Na4Mg2Zn2SbAs3 (Fmm2)

Na4Mg2Zn2SbAs3 was derived from Li2MgZnAs2 (P-4m2; itself a constructed crystal) by replacing Li by Na, then replacing 25% of the As by Sb in an ordered pattern.

Method
We optimised the atoms and lattice with plane-wave HSE06 in our DFT code, keeping the symmetry. For comparison we relaxed it with r2SCAN (our DFT code) and the machine-learned potential PET-OMAD-S.

Computing times, on virtual CPUs of a shared AMD EPYC server
Method | k-points | One run
HSE06 (our DFT code) | 4×4×4 | 74 s on 4 CPUs
r2SCAN (our DFT code) | 4×4×4 | 67 s on 1 CPU
MN12-L (VASP) | 4×4×4 | not given
r2SCAN+D3(BJ) (VASP) | 4×4×4 | not given
B1WC (VASP) | 2×2×2 | not given
PET-OMAD-S | n/a | under 1 s on 1 CPU
One run is the wall time to compute the 12-atom cell from scratch, at fixed geometry with those k-points, plus any analysis of its bands, orbitals and charges, which differs between methods.

A machine-learned potential finds that this structure, once disturbed, distorts and gains at least 51 meV per atom. Spin-orbit coupling is left out of the properties listed below, though the crystal holds Sb.

Structure
Orthorhombic, Fmm2 (No. 42), with a = 9.153 Å, b = 9.273 Å, c = 13.009 Å
Na 8d (0.245, 0, 0.2448), 8c (0, 0.260, 0.0035)
Mg 8c (0, 0.243, 0.2484)
Zn 8d (0.255, 0, 0.0008)
Sb 4a (0, 0, 0.8806)
As 4a (0, 0, 0.3777), 8b (1/4, 1/4, 0.1234)

Stability
At 0 K, HSE06 finds no imaginary vibration at the zone centre, though PBEsol in our DFT code finds it unstable against strain.

Properties
Property | Method and value
Band gap (eV) | HSE06 gives 1.00, r2SCAN gives 0.80
Formation energy (eV/atom) | HSE06 gives −0.468, r2SCAN gives −0.500, PET-OMAD-S gives −0.343
Volume per atom (Å³) | HSE06 gives 23.00, r2SCAN gives 22.81, PET-OMAD-S gives 22.69
Harmonic-mean electron mass (m_e) | r2SCAN gives 0.076

In HSE06 the gap is direct in this ordered cell. PBEsol in our DFT code disagrees on the band gap, giving 0.29 eV. AM05 in the program VASP disagrees on the band gap, giving 0.31 eV.